Relaxed structures: La0.5Bi0.5Al0.75Sc0.25O3/LaAlO3 on La0.5Bi0.5Al0.75Sc0.25O3(001)

Each layer is strained to the substrate's lattice, and an alloy is one ordered cell. In a superlattice, the layers' middles were held while the interfaces relaxed.

Bulk La0.5Bi0.5Al0.75Sc0.25O3, strained in its (001) plane, started from a⁻a⁻c⁻ tilts (La0.5Bi0.5Al0.75Sc0.25O3), relaxed in r2SCAN:
{"group": "P-1", "cell": {"a": 5.446, "b": 5.446, "c": 7.739, "alpha": 90.15, "beta": 90.44, "gamma": 90.0}, "sites": [["Al", "1a", 0, 0, 0], ["Al", "1b", 0, 0, 0.5], ["Al", "1e", 0.5, 0.5, 0], ["Bi", "2i", 0.4633, 0.0212, 0.7562], ["La", "2i", 0.0049, 0.4962, 0.2447], ["O", "2i", 0.0393, 0.034, 0.7525], ["O", "2i", 0.1833, 0.7069, 0.5077], ["O", "2i", 0.2208, 0.2771, 0.0245], ["O", "2i", 0.274, 0.7765, 0.9918], ["O", "2i", 0.2904, 0.1848, 0.4757], ["O", "2i", 0.4777, 0.452, 0.7631], ["Sc", "1h", 0.5, 0.5, 0.5]]}
